Relaxed structures: R3c BiAlO3(11-20) on Fm-3m K2Pt(110)

1 cell of BiAlO3(11-20) on 1 of K2Pt(110), with [1-10-1] along [1-10]; the film is strained by −1.0% and −2.0% in the plane and +0.8% along its normal. The learned potential PET-MAD placed the film on the substrate, for up to three pairs of terminations. DFT then relaxed up to 6 Å on each side of the interface, with the rest of the substrate held and the rest of the film rigid, and the same atoms of each slab alone.

The interface (14 Al, 14 Bi, 18 K, 42 O and 9 Pt atoms), relaxed in r2SCAN+rVV10:
97
Lattice="5.2999 0 0 0 7.4952 0 0 0 56" pbc="T T F"
K 2.652 1.771 7.028
K 2.651 5.721 7.032
Pt 5.294 7.491 7.186
Pt 2.645 3.746 9.607
K 5.298 1.88 9.707
K 0.001 5.613 9.712
Pt 0 0 12.319
K 2.65 1.874 12.319
K 2.65 5.621 12.319
K 0 1.874 14.969
Pt 2.65 3.748 14.969
K 0 5.621 14.969
Pt 0 0 17.619
K 2.65 1.874 17.619
K 2.65 5.621 17.619
K 0 1.874 20.269
Pt 2.65 3.748 20.269
K 0 5.621 20.269
Pt 0 0 22.919
K 2.65 1.874 22.919
K 2.65 5.621 22.919
K 0.016 1.896 25.51
K 0.011 5.504 25.481
Pt 2.657 3.722 25.556
Pt 5.199 7.429 27.977
K 2.668 2.099 28.441
K 2.673 5.519 28.416
O 1.961 0.802 30.42
O 3.399 3.79 30.44
O 1.075 5.054 30.533
Bi 0.229 7.006 30.513
Bi 5.171 3.149 31.43
Al 2.578 4.755 31.695
Al 2.749 0.596 31.956
O 2.986 6.397 32.009
O 4.205 1.288 32.67
O 4.077 4.193 32.936
O 1.442 4.142 32.963
O 1.582 0.981 33.213
O 0.201 6.409 34.052
Al 5.289 0.816 34.211
Al 0.014 4.563 34.29
Bi 2.488 2.747 34.405
Bi 2.404 6.483 34.499
O 0.201 2.651 34.667
O 3.997 0.565 35.57
O 1.525 4.671 35.58
O 1.348 0.535 35.794
O 4.185 4.652 35.803
O 2.826 2.655 36.799
Al 2.694 0.817 37.037
Bi 5.143 2.857 37.031
Al 2.694 4.564 37.036
Bi 5.143 6.603 37.046
O 2.828 6.402 37.271
O 4.227 0.886 38.23
O 1.357 4.307 38.317
O 1.577 0.886 38.54
O 4.007 4.304 38.453
O 0.176 6.402 39.495
Al 0.044 0.817 39.732
Bi 2.493 2.855 39.742
Al 0.044 4.565 39.734
Bi 2.493 6.604 39.727
O 0.178 2.654 39.967
O 1.577 4.633 40.926
O 4.007 0.56 41.014
O 1.357 0.557 41.149
O 4.227 4.633 41.236
O 2.826 2.655 42.191
Al 2.694 0.817 42.43
Bi 5.143 2.857 42.424
Al 2.694 4.564 42.429
Bi 5.143 6.603 42.438
O 2.828 6.402 42.664
O 4.227 0.886 43.623
O 1.36 4.275 43.706
O 1.556 0.927 43.901
O 4.015 4.277 43.879
O 0.147 6.388 44.796
Bi 2.497 6.529 45.016
Bi 2.473 2.779 45.093
Al 0.024 0.793 45.179
Al 0.02 4.549 45.196
O 0.251 2.648 45.508
O 1.608 4.791 46.222
O 1.39 0.355 46.423
O 4.076 0.577 46.582
O 4.246 4.745 46.75
O 2.53 2.648 47.544
Al 2.58 0.7 47.727
Al 2.644 4.698 47.7
Bi 5.258 6.482 47.947
Bi 0.402 2.711 48.191
O 3.032 6.453 48.283
O 1.3 4.506 48.893
O 1.261 0.913 48.976

The strained slab of R3c BiAlO3(11-20) alone (14 Al, 14 Bi and 42 O atoms), relaxed in r2SCAN+rVV10:
70
Lattice="5.2999 0 0 0 7.4952 0 0 0 32" pbc="T T F"
Bi 4.382 7.252 6.565
O 0.786 0.889 6.761
O 2.614 4.035 6.879
O 0.112 5.565 7.244
Bi 4.423 3.423 7.626
O 3.526 1.384 7.888
Al 1.694 5.084 7.893
Al 1.913 0.7 8.048
O 2.588 6.557 8.16
O 1.257 4.29 9.429
O 1.342 1.025 9.645
O 3.884 4.227 9.566
O 0.163 6.435 10.585
Bi 2.439 2.884 10.75
Al 5.248 4.56 10.745
Bi 2.403 6.455 10.777
Al 0.123 0.793 10.985
O 0.086 2.634 11.147
O 1.596 4.663 11.971
O 3.981 0.528 12.058
O 1.38 0.514 12.264
O 4.219 4.663 12.318
O 2.817 2.643 13.277
Al 2.685 0.805 13.516
Bi 5.134 2.845 13.509
Al 2.685 4.552 13.514
Bi 5.134 6.591 13.524
O 2.82 6.39 13.75
O 4.218 0.874 14.708
O 1.349 4.295 14.796
O 3.998 4.292 14.931
O 1.568 0.874 15.018
O 0.167 6.39 15.974
Al 0.035 0.805 16.211
Bi 2.484 2.843 16.221
Al 0.035 4.553 16.212
Bi 2.484 6.592 16.206
O 0.17 2.642 16.446
O 1.568 4.621 17.405
O 3.998 0.548 17.492
O 1.348 0.545 17.628
O 4.218 4.621 17.715
O 2.817 2.643 18.67
Al 2.685 0.805 18.909
Bi 5.134 2.845 18.902
Al 2.685 4.552 18.907
Bi 5.134 6.591 18.917
O 2.82 6.39 19.142
O 4.218 0.874 20.101
O 1.352 4.263 20.185
O 1.547 0.915 20.38
O 4.006 4.264 20.357
O 0.139 6.376 21.275
Bi 2.488 6.517 21.495
Bi 2.464 2.767 21.572
Al 0.015 0.781 21.658
Al 0.011 4.537 21.674
O 0.242 2.636 21.986
O 1.599 4.779 22.701
O 1.381 0.343 22.901
O 4.067 0.565 23.061
O 4.237 4.733 23.228
O 2.521 2.636 24.023
Al 2.571 0.688 24.206
Al 2.635 4.686 24.178
Bi 5.249 6.47 24.425
Bi 0.393 2.699 24.67
O 3.023 6.441 24.761
O 1.292 4.494 25.372
O 1.252 0.901 25.455

The interface (14 Al, 14 Bi, 18 K, 42 O and 9 Pt atoms), relaxed in r2SCAN+rVV10:
97
Lattice="5.2999 0 0 0 7.4952 0 0 0 56" pbc="T T F"
K 2.652 1.771 7.176
K 2.651 5.721 7.18
Pt 5.294 7.491 7.334
Pt 2.645 3.746 9.756
K 5.298 1.88 9.856
K 0.001 5.613 9.86
Pt 0 0 12.468
K 2.65 1.874 12.468
K 2.65 5.621 12.468
K 0 1.874 15.117
Pt 2.65 3.748 15.117
K 0 5.621 15.117
Pt 0 0 17.767
K 2.65 1.874 17.767
K 2.65 5.621 17.767
K 0 1.874 20.417
Pt 2.65 3.748 20.417
K 0 5.621 20.417
Pt 0 0 23.067
K 2.65 1.874 23.067
K 2.65 5.621 23.067
K 5.291 1.892 25.676
Pt 2.643 3.753 25.654
K 0.009 5.581 25.704
K 2.671 5.806 28.325
Pt 0.128 0.058 28.375
K 2.611 2.104 28.428
O 3.17 4.064 30.092
O 3.552 0.787 30.479
Bi 4.909 6.565 30.811
O 1.938 6.276 31.033
Bi 4.375 2.72 31.36
Al 2.221 4.557 31.566
Al 2.19 0.538 31.663
O 2.174 2.423 31.772
O 0.481 0.384 32.39
O 3.565 4.493 32.716
O 0.908 4.477 32.825
O 3.133 0.373 33.149
O 4.866 2.449 33.824
Al 4.683 0.599 34.084
Bi 1.886 2.636 34.095
Al 4.741 4.41 34.091
Bi 1.894 6.291 34.275
O 4.877 6.246 34.407
O 1.018 0.699 35.242
O 3.445 4.147 35.439
O 0.782 4.167 35.509
O 3.681 0.728 35.707
O 2.232 6.231 36.593
Al 2.099 0.645 36.83
Bi 4.548 2.684 36.84
Al 2.099 4.394 36.832
Bi 4.549 6.433 36.825
O 2.234 2.483 37.065
O 3.633 4.462 38.024
O 0.763 0.388 38.112
O 3.412 0.385 38.247
O 0.983 4.462 38.334
O 4.882 2.484 39.289
Al 4.749 0.646 39.528
Bi 1.899 2.686 39.522
Al 4.749 4.393 39.527
Bi 1.898 6.432 39.536
O 4.884 6.231 39.762
O 0.983 0.714 40.721
O 3.413 4.136 40.808
O 0.762 4.133 40.944
O 3.632 0.715 41.031
O 2.232 6.231 41.986
Al 2.099 0.645 42.223
Bi 4.548 2.684 42.233
Al 2.099 4.394 42.224
Bi 4.549 6.433 42.218
O 2.234 2.483 42.458
O 3.633 4.462 43.417
O 0.79 0.366 43.545
O 3.437 0.374 43.616
O 0.981 4.525 43.73
O 4.934 2.487 44.582
Al 4.74 0.648 44.945
Bi 1.893 2.595 44.899
Bi 1.84 6.348 44.863
Al 4.754 4.368 44.955
O 4.857 6.232 45.248
O 3.419 4.026 46.149
O 0.911 0.759 46.209
O 3.573 0.964 46.291
O 0.749 4.119 46.379
Al 2.218 0.686 47.446
Al 2.188 4.322 47.435
O 2.242 6.242 47.367
O 2.145 2.493 47.914
Bi 4.347 2.507 47.897
Bi 4.391 6.282 47.897
O 3.509 4.495 48.738
O 3.452 0.482 48.827

The strained slab of R3c BiAlO3(11-20) alone (14 Al, 14 Bi and 42 O atoms), relaxed in r2SCAN+rVV10:
70
Lattice="5.2999 0 0 0 7.4952 0 0 0 32" pbc="T T F"
O 3.505 4.241 6.718
O 3.511 0.749 6.782
Bi 4.403 2.513 7.639
O 2.15 6.239 7.6
Bi 4.364 6.247 7.632
Al 2.195 0.57 8.084
Al 2.231 4.437 8.076
O 2.258 2.505 8.167
O 0.749 0.376 9.134
O 3.564 4.754 9.247
O 0.906 4.526 9.3
O 3.414 0.282 9.379
O 4.855 2.492 10.248
Al 4.756 0.625 10.565
Al 4.742 4.404 10.575
Bi 1.891 6.33 10.61
Bi 1.845 2.595 10.66
O 4.937 6.245 10.951
O 0.993 0.795 11.78
O 3.44 4.121 11.905
O 0.795 4.111 11.966
O 3.651 0.746 12.116
O 2.228 6.233 13.064
Al 2.096 0.647 13.302
Bi 4.545 2.686 13.311
Al 2.096 4.395 13.303
Bi 4.545 6.435 13.296
O 2.231 2.484 13.537
O 3.629 4.464 14.495
O 0.76 0.39 14.583
O 3.409 0.387 14.719
O 0.979 4.464 14.806
O 4.878 2.485 15.761
Al 4.746 0.647 15.999
Bi 1.895 2.687 15.993
Al 4.746 4.395 15.998
Bi 1.895 6.433 16.008
O 4.881 6.232 16.233
O 0.979 0.716 17.192
O 3.41 4.138 17.279
O 0.759 4.135 17.415
O 3.629 0.716 17.502
O 2.228 6.233 18.457
Al 2.096 0.647 18.694
Bi 4.545 2.686 18.704
Al 2.096 4.395 18.696
Bi 4.545 6.435 18.689
O 2.231 2.484 18.929
O 3.629 4.464 19.888
O 0.787 0.367 20.016
O 3.434 0.376 20.087
O 0.978 4.526 20.201
O 4.931 2.489 21.053
Bi 1.837 6.35 21.334
Al 4.737 0.65 21.416
Bi 1.889 2.596 21.37
Al 4.751 4.37 21.426
O 4.854 6.233 21.719
O 3.416 4.027 22.62
O 0.908 0.76 22.68
O 3.57 0.966 22.762
O 0.745 4.121 22.85
O 2.239 6.244 23.838
Al 2.215 0.687 23.917
Al 2.184 4.323 23.906
O 2.142 2.494 24.386
Bi 4.344 2.508 24.368
Bi 4.388 6.284 24.368
O 3.505 4.496 25.21
O 3.449 0.484 25.299

The interface (14 Al, 14 Bi, 18 K, 42 O and 9 Pt atoms), relaxed in r2SCAN+rVV10:
97
Lattice="5.2999 0 0 0 7.4952 0 0 0 56" pbc="T T F"
K 2.652 1.771 7.462
K 2.651 5.721 7.466
Pt 5.294 7.491 7.62
Pt 2.645 3.746 10.042
K 5.298 1.88 10.142
K 0.001 5.613 10.146
Pt 0 0 12.753
K 2.65 1.874 12.753
K 2.65 5.621 12.753
K 0 1.874 15.403
Pt 2.65 3.748 15.403
K 0 5.621 15.403
Pt 0 0 18.053
K 2.65 1.874 18.053
K 2.65 5.621 18.053
K 0 1.874 20.703
Pt 2.65 3.748 20.703
K 0 5.621 20.703
Pt 0 0 23.353
K 2.65 1.874 23.353
K 2.65 5.621 23.353
Pt 2.601 3.734 25.907
K 5.264 1.91 25.991
K 5.298 5.603 25.968
K 2.715 1.73 28.517
K 2.842 5.338 28.66
Pt 5.131 7.403 28.719
O 4.41 3.542 29.922
O 1.861 7.123 30.344
Bi 0.239 1.692 30.687
O 3.439 1.599 31.182
Bi 0.522 5.603 31.277
Al 3.487 3.564 31.49
O 3.466 5.441 31.491
Al 3.197 7.309 31.486
O 4.993 7.387 32.295
O 2.075 3.347 32.594
O 4.707 3.341 32.75
O 2.337 7.406 33.032
O 0.846 5.426 33.648
Bi 3.179 1.88 33.993
Al 0.721 3.539 33.951
Al 0.731 7.331 33.991
Bi 3.159 5.531 34.109
O 0.86 1.652 34.291
O 2.21 3.682 35.224
O 4.654 7.049 35.239
O 4.883 3.653 35.496
O 1.981 6.984 35.488
O 3.486 1.653 36.474
Bi 0.503 1.855 36.706
Al 3.354 3.562 36.711
Bi 0.503 5.601 36.721
Al 3.354 7.31 36.712
O 3.489 5.4 36.946
O 4.887 7.379 37.905
O 2.018 3.305 37.992
O 4.667 3.302 38.128
O 2.237 7.379 38.215
O 0.836 5.401 39.17
Bi 3.153 1.853 39.417
Al 0.704 3.563 39.409
Bi 3.153 5.602 39.402
Al 0.704 7.31 39.407
O 0.839 1.652 39.642
O 2.237 3.631 40.601
O 4.667 7.053 40.689
O 2.017 7.05 40.824
O 4.887 3.632 40.911
O 3.486 1.653 41.866
Bi 0.503 1.855 42.099
Al 3.354 3.562 42.104
Bi 0.503 5.601 42.113
Al 3.354 7.31 42.105
O 3.489 5.4 42.339
O 4.887 7.379 43.298
O 1.992 3.272 43.352
O 4.649 3.289 43.553
O 2.234 7.39 43.637
O 0.782 5.391 44.545
Bi 3.149 1.838 44.775
Al 0.671 3.56 44.84
Bi 3.161 5.604 44.781
Al 0.687 7.291 44.824
O 0.87 1.642 45.108
O 2.227 3.67 45.874
O 4.567 7.101 45.926
O 1.964 6.969 46.347
O 4.844 3.552 46.458
O 3.135 1.633 47.398
Al 3.162 3.634 47.408
Al 3.54 7.301 47.385
Bi 0.797 1.828 47.572
Bi 0.506 5.555 47.724
O 3.548 5.394 47.761
O 1.731 3.547 48.537
O 4.947 7.413 48.557

The strained slab of R3c BiAlO3(11-20) alone (14 Al, 14 Bi and 42 O atoms), relaxed in r2SCAN+rVV10:
70
Lattice="5.2999 0 0 0 7.4952 0 0 0 32" pbc="T T F"
O 4.954 3.654 6.866
O 1.736 7.276 6.852
O 3.542 1.64 7.647
Bi 0.508 1.794 7.651
Bi 0.791 5.57 7.822
Al 3.531 3.538 8.024
O 3.1 5.355 8.002
Al 3.149 7.372 7.994
O 1.928 3.184 9.048
O 4.818 7.287 8.95
O 4.523 3.368 9.508
O 2.198 7.418 9.513
O 0.865 5.377 10.276
Bi 3.143 1.833 10.61
Al 0.669 3.534 10.582
Bi 3.139 5.572 10.627
Al 0.651 7.299 10.556
O 0.756 1.638 10.865
O 2.238 3.632 11.751
O 4.638 7.017 11.847
O 1.982 7.002 12.04
O 4.905 3.649 12.147
O 3.47 1.638 13.061
Bi 0.487 1.84 13.294
Al 3.337 3.548 13.299
Bi 0.486 5.587 13.308
Al 3.337 7.296 13.3
O 3.472 5.385 13.534
O 4.87 7.365 14.493
O 2.001 3.291 14.58
O 4.65 3.288 14.716
O 2.22 7.365 14.803
O 0.82 5.386 15.758
Bi 3.136 1.839 16.005
Al 0.687 3.548 15.996
Bi 3.136 5.588 15.99
Al 0.687 7.295 15.995
O 0.822 1.638 16.23
O 2.221 3.617 17.189
O 4.651 7.038 17.276
O 2 7.036 17.412
O 4.87 3.617 17.499
O 3.47 1.638 18.454
Bi 0.487 1.84 18.686
Al 3.337 3.548 18.691
Bi 0.486 5.587 18.701
Al 3.337 7.296 18.693
O 3.472 5.385 18.926
O 1.975 3.257 19.94
O 4.87 7.365 19.885
O 4.632 3.274 20.14
O 2.217 7.375 20.225
O 0.766 5.377 21.132
Bi 3.132 1.824 21.363
Al 0.654 3.545 21.427
Bi 3.145 5.589 21.369
Al 0.67 7.276 21.411
O 0.853 1.628 21.695
O 2.21 3.655 22.462
O 4.55 7.086 22.514
O 1.947 6.954 22.935
O 4.827 3.537 23.046
O 3.118 1.618 23.986
Al 3.145 3.619 23.996
Al 3.523 7.287 23.972
Bi 0.78 1.814 24.159
O 3.532 5.38 24.349
Bi 0.49 5.54 24.312
O 1.715 3.532 25.125
O 4.93 7.399 25.144
